Relaxed structures from a DFT study of interstitial Cu at the coherent twin boundary on (111) in BN (F-43m)

They can include metastable forms and reference structures, such as a clean host or a free molecule. Learned potentials proposed many of the starting structures, and made any amorphous part.

A guest at one site (B192CuN192, charge +1), relaxed in r2SCAN:
385
Lattice="7.6573 -4.4209 0 0 8.8419 0 0 0 33.382" pbc="T T T"
N 3.833 -2.205 1.513
N 6.382 -2.201 1.503
N 0.007 0.004 1.502
N 2.565 0.004 1.503
N 5.113 0.006 1.516
N 1.287 2.219 1.503
N 3.847 2.221 1.502
N 6.391 2.213 1.51
N 0.007 4.421 1.513
N 2.562 4.425 1.516
N 5.112 4.428 1.51
N 1.285 6.627 1.503
B 5.106 -2.938 2.017
B 1.288 -0.744 1.998
B 3.838 -0.732 2.024
B 6.386 -0.731 2.025
B 0 1.487 1.998
B 2.577 1.487 1.998
B 5.118 1.48 2.023
B 1.285 3.689 2.023
B 3.841 3.692 2.023
B 6.387 3.687 2.012
B 0.009 5.89 2.017
B 2.56 5.896 2.025
N 2.586 1.493 3.55
N 5.103 -2.936 3.592
N 7.654 -2.931 3.555
N 3.84 -0.732 3.606
N 6.387 -0.731 3.607
N 5.12 1.481 3.604
N 1.286 3.691 3.606
N 3.843 3.693 3.604
N 6.386 3.687 3.586
N 0.009 5.886 3.592
N 2.561 5.896 3.607
N 1.29 8.093 3.554
B 1.306 0.753 3.974
B 6.366 -3.667 4.063
B 2.565 -1.477 4.104
B 5.115 -1.469 4.127
B 3.851 0.746 4.101
B 6.39 0.74 4.125
B 0.004 2.959 4.104
B 2.572 2.961 4.101
B 5.112 2.951 4.121
B 1.286 5.163 4.127
B 3.836 5.163 4.125
B 0.008 7.346 4.063
N 1.332 0.766 5.44
N 2.573 -1.481 5.697
N 5.123 -1.477 5.716
N 3.864 0.743 5.691
N 6.391 0.743 5.711
N 5.109 2.949 5.708
N 7.652 2.926 5.652
N 0.004 2.968 5.698
N 2.576 2.974 5.691
N 1.283 5.175 5.716
N 3.839 5.163 5.711
N 6.361 5.163 5.652
B 7.596 4.384 5.834
B 2.667 -0.042 6.149
B 1.298 2.332 6.15
B 3.85 -2.22 6.243
B 6.396 -2.211 6.24
B 5.133 -0.003 6.241
B 3.84 2.217 6.239
B 6.37 2.208 6.238
B 0.003 4.443 6.243
B 2.564 4.447 6.241
B 5.098 4.412 6.238
B 1.283 6.644 6.24
Cu 1.009 0.587 7.118
N 6.372 -2.222 7.832
N 5.118 -0.009 7.813
N 7.653 0.003 7.816
N 3.845 2.22 7.814
N 6.369 2.197 7.817
N 2.552 4.437 7.813
N 5.087 4.417 7.817
N 1.262 6.63 7.832
N 3.829 6.627 7.816
N 2.637 -0.005 7.855
N 1.316 2.289 7.856
N 7.534 4.349 8.183
B 3.859 -0.755 8.365
B 6.382 -0.736 8.357
B 2.616 1.511 8.399
B 5.11 1.461 8.351
B 7.639 1.465 8.36
B 6.3 3.637 8.418
B 1.276 3.721 8.366
B 3.82 3.695 8.351
B 2.553 5.895 8.357
B 5.088 5.884 8.36
B 7.539 -2.952 8.517
B 1.215 8.006 8.516
N 3.833 -0.748 9.937
N 6.375 -0.738 9.933
N 2.55 1.472 9.945
N 5.094 1.462 9.93
N 7.646 1.472 9.937
N 1.269 3.694 9.937
N 3.813 3.681 9.93
N 2.548 5.89 9.933
N 5.098 5.886 9.937
N 7.639 -2.927 10.014
N 6.327 3.653 9.996
N 1.285 8.079 10.014
B 6.359 -2.201 10.499
B 2.562 -0.01 10.488
B 5.1 -0.005 10.467
B 7.648 0 10.469
B 1.273 2.224 10.488
B 3.826 2.209 10.471
B 6.36 2.195 10.489
B 2.546 4.42 10.467
B 5.081 4.411 10.489
B 7.631 4.406 10.517
B 1.273 6.608 10.499
B 3.824 6.624 10.469
N 6.364 -2.209 12.037
N 2.552 -0.002 12.03
N 5.098 -0.004 12.021
N 7.649 -0.006 12.022
N 1.274 2.211 12.03
N 3.824 2.208 12.022
N 6.371 2.196 12.034
N 2.545 4.417 12.022
N 5.088 4.42 12.034
N 7.644 4.413 12.044
N 1.268 6.616 12.037
N 3.819 6.627 12.022
B 5.092 -1.475 12.556
B 7.649 -1.475 12.555
B 1.271 0.734 12.557
B 3.825 0.734 12.553
B 6.373 0.729 12.555
B 2.549 2.946 12.553
B 5.096 2.942 12.556
B 7.647 2.935 12.562
B 1.269 5.148 12.556
B 3.818 5.155 12.555
B 6.365 5.155 12.562
B 2.547 7.361 12.555
N 5.095 -1.476 14.104
N 7.65 -1.477 14.103
N 1.271 0.734 14.103
N 3.824 0.734 14.102
N 6.374 0.73 14.104
N 2.548 2.944 14.102
N 5.098 2.943 14.104
N 7.65 2.941 14.107
N 1.269 5.15 14.104
N 3.819 5.155 14.104
N 6.372 5.155 14.107
N 2.546 7.364 14.103
B 7.65 -2.951 14.628
B 3.822 -0.74 14.629
B 6.374 -0.741 14.629
B 2.548 1.471 14.627
B 5.099 1.469 14.629
B 7.65 1.467 14.63
B 1.27 3.68 14.629
B 3.822 3.681 14.629
B 6.373 3.68 14.63
B 2.545 5.89 14.629
B 5.096 5.892 14.63
B 1.27 8.101 14.628
N 7.652 -2.95 16.178
N 3.823 -0.739 16.179
N 6.375 -0.741 16.179
N 2.547 1.471 16.178
N 5.1 1.47 16.179
N 7.652 1.469 16.179
N 1.271 3.68 16.179
N 3.823 3.681 16.179
N 6.375 3.681 16.179
N 2.546 5.892 16.179
N 5.098 5.892 16.179
N 1.271 8.102 16.178
B 6.376 -2.214 16.702
B 2.547 -0.003 16.701
B 5.1 -0.003 16.702
B 7.652 -0.004 16.702
B 1.271 2.207 16.701
B 3.824 2.208 16.701
B 6.376 2.207 16.702
B 2.547 4.418 16.702
B 5.099 4.418 16.702
B 7.652 4.418 16.701
B 1.271 6.628 16.702
B 3.823 6.629 16.702
N 6.377 -2.213 18.254
N 2.548 -0.002 18.253
N 5.101 -0.002 18.254
N 7.653 -0.003 18.254
N 1.272 2.208 18.253
N 3.825 2.208 18.253
N 6.377 2.208 18.254
N 2.548 4.419 18.254
N 5.101 4.419 18.254
N 7.653 4.419 18.253
N 1.272 6.629 18.254
N 3.824 6.629 18.254
B 5.101 -1.476 18.775
B 7.654 -1.476 18.775
B 1.273 0.735 18.775
B 3.825 0.735 18.775
B 6.377 0.735 18.775
B 2.549 2.945 18.775
B 5.101 2.945 18.775
B 7.654 2.945 18.775
B 1.273 5.156 18.775
B 3.825 5.156 18.775
B 6.377 5.156 18.775
B 2.549 7.366 18.775
N 5.102 -1.475 20.329
N 7.655 -1.475 20.329
N 1.274 0.735 20.329
N 3.826 0.735 20.329
N 6.379 0.735 20.329
N 2.55 2.946 20.329
N 5.102 2.946 20.329
N 7.655 2.946 20.329
N 1.274 5.156 20.329
N 3.826 5.156 20.329
N 6.379 5.156 20.329
N 2.55 7.367 20.329
B 7.655 -2.949 20.849
B 3.827 -0.738 20.849
B 6.379 -0.738 20.849
B 2.55 1.472 20.848
B 5.103 1.472 20.849
B 7.655 1.472 20.849
B 1.274 3.683 20.849
B 3.827 3.683 20.849
B 6.379 3.683 20.849
B 2.55 5.893 20.849
B 5.103 5.893 20.849
B 1.274 8.104 20.849
N 7.656 -2.948 22.405
N 3.828 -0.737 22.405
N 6.38 -0.737 22.405
N 2.552 1.473 22.405
N 5.104 1.473 22.405
N 7.656 1.473 22.405
N 1.275 3.683 22.405
N 3.828 3.683 22.405
N 6.38 3.683 22.405
N 2.552 5.894 22.405
N 5.104 5.894 22.405
N 1.275 8.104 22.405
B 3.828 -2.211 22.922
B 6.381 -2.211 22.922
B 0 0 22.922
B 2.552 0 22.922
B 5.104 0 22.922
B 1.276 2.21 22.922
B 3.828 2.21 22.922
B 6.381 2.21 22.922
B 0 4.42 22.922
B 2.552 4.421 22.922
B 5.104 4.421 22.922
B 1.276 6.631 22.922
N 3.829 -2.21 24.481
N 6.382 -2.21 24.481
N 0.001 0 24.481
N 2.553 0 24.481
N 5.106 0 24.481
N 1.277 2.211 24.481
N 3.829 2.211 24.481
N 6.382 2.211 24.481
N 0.001 4.421 24.481
N 2.553 4.421 24.481
N 5.106 4.421 24.481
N 1.277 6.632 24.481
B 6.382 -3.684 25.001
B 2.554 -1.473 25.001
B 5.106 -1.473 25.001
B 1.277 0.737 25.001
B 3.83 0.737 25.001
B 6.382 0.737 25.001
B 0.001 2.948 25.001
B 2.554 2.948 25.001
B 5.106 2.948 25.001
B 1.277 5.158 25.001
B 3.83 5.158 25.001
B 0.001 7.369 25.001
N 6.384 -3.683 26.575
N 2.555 -1.472 26.575
N 5.107 -1.472 26.575
N 1.279 0.738 26.574
N 3.831 0.738 26.575
N 6.384 0.738 26.575
N 0.002 2.948 26.575
N 2.555 2.948 26.575
N 5.107 2.948 26.575
N 1.279 5.159 26.575
N 3.831 5.159 26.575
N 0.002 7.369 26.575
B 3.831 -2.209 27.092
B 6.384 -2.209 27.092
B 0.003 0.001 27.092
B 2.555 0.001 27.092
B 5.108 0.001 27.092
B 1.279 2.212 27.092
B 3.832 2.212 27.092
B 6.384 2.212 27.092
B 0.003 4.422 27.092
B 2.555 4.422 27.092
B 5.108 4.422 27.092
B 1.279 6.633 27.092
N 3.832 -2.208 28.654
N 6.385 -2.208 28.654
N 0.004 0.002 28.654
N 2.556 0.002 28.654
N 5.109 0.002 28.654
N 1.28 2.212 28.654
N 3.833 2.213 28.654
N 6.385 2.212 28.654
N 0.004 4.423 28.654
N 2.557 4.423 28.654
N 5.109 4.423 28.654
N 1.28 6.633 28.654
B 5.109 -2.945 29.167
B 1.281 -0.735 29.167
B 3.833 -0.734 29.166
B 6.385 -0.735 29.167
B 0.004 1.476 29.167
B 2.557 1.476 29.167
B 5.11 1.476 29.167
B 1.281 3.686 29.166
B 3.833 3.687 29.167
B 6.386 3.687 29.166
B 0.004 5.896 29.167
B 2.557 5.897 29.167
N 5.11 -2.944 30.732
N 1.282 -0.734 30.732
N 3.834 -0.734 30.732
N 6.386 -0.734 30.732
N 0.005 1.477 30.732
N 2.559 1.477 30.732
N 5.111 1.477 30.732
N 1.282 3.687 30.732
N 3.835 3.687 30.732
N 6.387 3.687 30.731
N 0.006 5.897 30.732
N 2.558 5.897 30.732
B 6.387 -3.681 31.242
B 2.558 -1.471 31.242
B 5.109 -1.47 31.243
B 1.282 0.74 31.243
B 3.835 0.74 31.243
B 6.387 0.739 31.244
B 0.005 2.95 31.242
B 2.559 2.951 31.243
B 5.112 2.951 31.242
B 1.282 5.159 31.243
B 3.834 5.161 31.244
B 0.006 7.371 31.242
N 6.387 -3.679 32.81
N 2.559 -1.471 32.81
N 5.109 -1.468 32.811
N 1.284 0.741 32.81
N 3.838 0.742 32.81
N 6.388 0.74 32.813
N 0.006 2.951 32.81
N 2.561 2.952 32.81
N 5.115 2.953 32.809
N 1.283 5.158 32.811
N 3.835 5.162 32.813
N 0.007 7.37 32.81
B 3.834 -2.206 33.322
B 6.384 -2.204 33.318
B 0.007 0.003 33.317
B 2.562 0.004 33.318
B 5.112 0.005 33.323
B 1.284 2.217 33.318
B 3.841 2.217 33.317
B 6.39 2.213 33.32
B 0.007 4.422 33.322
B 2.56 4.424 33.323
B 5.112 4.426 33.32
B 1.284 6.63 33.318

A guest at one site (B192CuN192, charge +1), relaxed in r2SCAN:
385
Lattice="7.6573 -4.4209 0 0 8.8419 0 0 0 33.382" pbc="T T T"
N 6.374 -2.209 1.525
N 2.545 0.002 1.525
N 5.097 0.002 1.525
N 7.65 0.002 1.525
N 1.269 2.212 1.525
N 3.821 2.212 1.525
N 6.374 2.212 1.525
N 2.545 4.423 1.525
N 5.098 4.423 1.525
N 7.65 4.423 1.525
N 1.269 6.633 1.525
N 3.821 6.633 1.525
B 7.649 -2.945 2.038
B 3.82 -0.734 2.038
B 6.373 -0.735 2.038
B 2.544 1.476 2.038
B 5.097 1.476 2.038
B 7.649 1.475 2.038
B 1.268 3.686 2.038
B 3.821 3.686 2.038
B 6.373 3.686 2.038
B 2.544 5.897 2.038
B 5.097 5.897 2.038
B 1.268 8.107 2.038
N 7.647 -2.944 3.604
N 3.818 -0.733 3.604
N 6.37 -0.733 3.604
N 2.542 1.477 3.604
N 5.095 1.477 3.604
N 7.647 1.476 3.604
N 1.266 3.687 3.604
N 3.819 3.688 3.604
N 6.371 3.687 3.604
N 2.542 5.898 3.604
N 5.094 5.899 3.603
N 1.266 8.108 3.604
B 5.093 -1.469 4.115
B 7.646 -1.47 4.116
B 1.265 0.74 4.115
B 3.818 0.741 4.116
B 6.37 0.741 4.115
B 7.646 2.95 4.115
B 2.542 2.951 4.116
B 5.094 2.951 4.115
B 1.265 5.161 4.116
B 3.818 5.162 4.115
B 6.37 5.162 4.115
B 2.541 7.372 4.115
N 5.09 -1.467 5.682
N 7.643 -1.468 5.684
N 1.263 0.741 5.683
N 3.816 0.743 5.685
N 6.367 0.742 5.684
N 7.643 2.95 5.682
N 2.541 2.953 5.684
N 5.093 2.953 5.685
N 1.263 5.162 5.684
N 3.816 5.164 5.683
N 6.367 5.163 5.682
N 2.539 7.373 5.684
B 6.363 -2.203 6.191
B 2.539 0.005 6.193
B 5.092 0.007 6.195
B 7.642 0.006 6.194
B 1.263 2.217 6.193
B 3.817 2.217 6.194
B 6.367 2.214 6.194
B 2.541 4.428 6.194
B 5.091 4.427 6.193
B 7.642 4.423 6.189
B 1.262 6.635 6.193
B 3.815 6.637 6.193
N 6.357 -2.201 7.757
N 2.539 0.006 7.762
N 5.091 0.008 7.768
N 7.639 0.009 7.765
N 1.259 2.218 7.759
N 3.817 2.219 7.766
N 6.364 2.214 7.768
N 2.54 4.432 7.764
N 5.087 4.428 7.766
N 7.637 4.421 7.753
N 1.26 6.637 7.765
N 3.813 6.639 7.765
B 7.624 -2.946 8.256
B 3.819 -0.732 8.276
B 6.365 -0.729 8.283
B 2.543 1.482 8.269
B 5.09 1.48 8.285
B 7.641 1.481 8.284
B 1.26 3.702 8.269
B 3.814 3.694 8.281
B 6.357 3.684 8.273
B 2.537 5.907 8.28
B 5.085 5.901 8.28
B 1.258 8.109 8.269
N 7.61 -2.952 9.811
N 1.262 3.71 9.845
N 3.822 -0.731 9.861
N 6.363 -0.728 9.878
N 2.546 1.485 9.852
N 5.089 1.482 9.882
N 7.641 1.482 9.877
N 3.815 3.699 9.876
N 6.35 3.68 9.861
N 2.537 5.913 9.868
N 5.081 5.902 9.874
N 1.255 8.109 9.855
B 2.555 -0.002 10.339
B 1.244 2.232 10.288
B 7.608 4.411 10.328
B 3.814 -2.198 10.392
B 6.35 -2.206 10.379
B 5.09 0.011 10.397
B 7.643 0.01 10.39
B 3.82 2.232 10.386
B 6.367 2.211 10.398
B 2.541 4.447 10.37
B 5.089 4.433 10.396
B 1.259 6.638 10.39
N 1.068 2.144 11.746
N 2.533 -0.011 11.911
N 7.592 4.374 11.939
N 2.559 4.499 11.941
N 3.818 -2.18 11.977
N 6.327 -2.203 11.969
N 5.084 0.016 11.986
N 7.647 0.001 11.97
N 6.384 2.206 11.983
N 3.868 2.258 11.983
N 5.106 4.439 11.986
N 1.263 6.638 11.974
B 1.175 0.665 12.081
B 7.59 -1.48 12.441
B 6.366 -3.671 12.51
B 5.086 -1.459 12.507
B 3.822 0.747 12.506
B 6.374 0.739 12.51
B 7.649 2.925 12.508
B 5.153 2.963 12.519
B 1.26 5.177 12.506
B 3.861 5.223 12.514
B 2.534 7.365 12.501
B 2.832 3.221 12.557
Cu 1.88 1.827 13.284
N 6.406 -3.688 14.091
N 5.131 -1.474 14.083
N 3.845 0.696 14.122
N 6.387 0.73 14.082
N 0.034 2.934 14.072
N 5.134 2.949 14.092
N 7.656 2.929 14.086
N 2.655 3.221 14.078
N 1.269 5.196 14.077
N 3.879 5.207 14.09
N 2.564 7.358 14.082
N 1.262 0.613 14.396
B 5.138 -2.931 14.621
B 3.858 -0.783 14.625
B 6.401 -0.741 14.612
B 5.126 1.471 14.631
B 7.655 1.475 14.614
B 6.406 3.678 14.622
B 1.306 3.762 14.618
B 2.575 5.902 14.614
B 7.654 -2.983 14.704
B 3.91 3.738 14.655
B 1.272 8.017 14.667
B 2.59 1.17 14.867
N 5.128 -2.951 16.186
N 7.653 -2.946 16.233
N 3.846 -0.759 16.189
N 6.399 -0.745 16.177
N 5.125 1.466 16.185
N 1.3 3.681 16.175
N 3.868 3.687 16.2
N 6.404 3.676 16.186
N 0.012 5.88 16.181
N 2.571 5.881 16.18
N 1.29 8.046 16.236
N 2.592 1.464 16.275
B 6.389 -2.212 16.734
B 5.126 -0.012 16.712
B 1.281 2.211 16.736
B 3.871 2.213 16.741
B 6.403 2.201 16.714
B 0.015 4.412 16.709
B 2.578 4.414 16.714
B 5.134 4.419 16.724
B 1.29 6.598 16.737
B 3.848 6.611 16.717
B 0.014 8.82 16.739
B 2.568 -0.058 16.77
N 6.391 -2.215 18.28
N 2.57 -0.023 18.292
N 5.121 -0.01 18.266
N 1.291 2.205 18.277
N 3.856 2.205 18.281
N 6.399 2.2 18.268
N 0.015 4.409 18.265
N 2.571 4.409 18.268
N 5.128 4.414 18.274
N 1.292 6.605 18.283
N 3.844 6.617 18.27
N 0.015 8.828 18.281
B 6.396 -3.692 18.805
B 5.118 -1.484 18.801
B 1.289 0.725 18.806
B 3.85 0.726 18.804
B 6.398 0.726 18.794
B 0.012 2.94 18.802
B 2.571 2.94 18.801
B 5.127 2.94 18.804
B 1.292 5.141 18.802
B 3.846 5.146 18.798
B 2.568 7.344 18.81
B 0.016 7.352 18.804
N 5.116 -1.482 20.35
N 6.395 0.727 20.346
N 2.568 2.938 20.35
N 3.843 5.147 20.349
N 6.395 -3.693 20.352
N 1.29 0.727 20.351
N 3.844 0.727 20.35
N 0.013 2.939 20.351
N 5.122 2.939 20.351
N 1.29 5.143 20.351
N 0.014 7.356 20.351
N 2.566 7.354 20.354
B 3.842 -0.747 20.877
B 6.393 -0.746 20.874
B 0.013 1.465 20.877
B 2.567 1.465 20.875
B 5.12 1.465 20.875
B 1.289 3.674 20.877
B 3.843 3.675 20.875
B 6.395 3.675 20.877
B 0.013 5.883 20.875
B 2.566 5.881 20.877
B 5.117 5.885 20.875
B 1.289 8.094 20.877
N 3.839 -0.745 22.427
N 6.392 -0.745 22.425
N 0.011 1.466 22.426
N 2.564 1.465 22.425
N 5.117 1.465 22.425
N 1.287 3.675 22.427
N 3.84 3.676 22.426
N 6.393 3.676 22.427
N 0.011 5.885 22.426
N 2.563 5.884 22.427
N 5.115 5.886 22.426
N 1.287 8.096 22.426
B 6.391 -2.218 22.949
B 2.563 -0.008 22.949
B 5.115 -0.008 22.949
B 1.287 2.202 22.95
B 3.84 2.202 22.949
B 6.392 2.202 22.949
B 0.01 4.412 22.949
B 2.563 4.412 22.95
B 5.115 4.413 22.949
B 1.286 6.622 22.949
B 3.839 6.623 22.95
B 0.01 8.834 22.95
N 6.389 -2.217 24.501
N 2.56 -0.007 24.501
N 5.113 -0.007 24.501
N 1.284 2.203 24.501
N 3.837 2.203 24.501
N 6.389 2.203 24.501
N 0.008 4.414 24.501
N 2.561 4.414 24.502
N 5.113 4.414 24.501
N 1.284 6.624 24.501
N 3.837 6.624 24.501
N 0.008 8.835 24.502
B 5.112 -1.48 25.028
B 1.284 0.73 25.028
B 3.836 0.73 25.028
B 6.388 0.73 25.028
B 0.007 2.941 25.028
B 2.56 2.941 25.028
B 5.112 2.941 25.028
B 1.283 5.151 25.028
B 3.836 5.151 25.028
B 6.388 5.151 25.028
B 0.007 7.362 25.028
B 2.56 7.362 25.028
N 5.11 -1.479 26.595
N 1.281 0.732 26.595
N 3.833 0.732 26.595
N 6.386 0.732 26.595
N 0.005 2.942 26.595
N 2.557 2.942 26.595
N 5.11 2.942 26.595
N 1.281 5.153 26.595
N 3.833 5.153 26.595
N 6.386 5.153 26.595
N 0.005 7.363 26.595
N 2.557 7.363 26.595
B 6.385 -2.215 27.118
B 2.557 -0.005 27.118
B 5.109 -0.005 27.118
B 1.28 2.206 27.118
B 3.833 2.206 27.118
B 6.385 2.206 27.118
B 0.004 4.416 27.118
B 2.557 4.416 27.118
B 5.109 4.416 27.118
B 1.28 6.627 27.118
B 3.833 6.627 27.118
B 0.004 8.837 27.118
N 6.383 -2.214 28.673
N 2.554 -0.003 28.673
N 5.107 -0.003 28.673
N 1.278 2.207 28.673
N 3.83 2.207 28.673
N 6.383 2.207 28.673
N 0.002 4.418 28.673
N 2.554 4.418 28.673
N 5.107 4.418 28.673
N 1.278 6.628 28.673
N 3.83 6.628 28.673
N 0.002 8.838 28.673
B 3.83 -0.74 29.192
B 6.382 -0.74 29.192
B 0.001 1.471 29.192
B 2.553 1.471 29.192
B 5.106 1.471 29.192
B 1.277 3.681 29.192
B 3.83 3.681 29.192
B 6.382 3.681 29.192
B 0.001 5.892 29.192
B 2.553 5.892 29.192
B 5.106 5.892 29.192
B 1.277 8.102 29.192
N 7.656 -2.949 30.751
N 3.827 -0.739 30.751
N 6.38 -0.739 30.751
N 2.551 1.472 30.751
N 5.104 1.472 30.751
N 7.656 1.472 30.751
N 1.275 3.682 30.751
N 3.827 3.682 30.751
N 6.38 3.682 30.751
N 2.551 5.893 30.751
N 5.104 5.893 30.751
N 1.275 8.103 30.751
B 5.103 -1.475 31.267
B 7.655 -1.475 31.267
B 1.274 0.736 31.267
B 3.827 0.736 31.267
B 6.379 0.736 31.267
B 2.55 2.946 31.267
B 5.103 2.946 31.267
B 7.655 2.946 31.267
B 1.274 5.156 31.267
B 3.827 5.156 31.267
B 6.379 5.156 31.267
B 2.55 7.367 31.267
N 5.101 -1.474 32.829
N 7.653 -1.474 32.829
N 1.272 0.737 32.829
N 3.824 0.737 32.829
N 6.377 0.737 32.829
N 2.548 2.947 32.829
N 5.101 2.947 32.829
N 7.653 2.947 32.829
N 1.272 5.158 32.829
N 3.824 5.158 32.829
N 6.377 5.158 32.829
N 2.548 7.368 32.829
B 6.376 -2.21 33.343
B 2.547 0 33.343
B 5.1 0 33.343
B 7.652 0 33.343
B 1.271 2.211 33.344
B 3.824 2.211 33.344
B 6.376 2.211 33.343
B 2.547 4.421 33.344
B 5.1 4.421 33.343
B 7.652 4.421 33.344
B 1.271 6.632 33.343
B 3.824 6.632 33.343
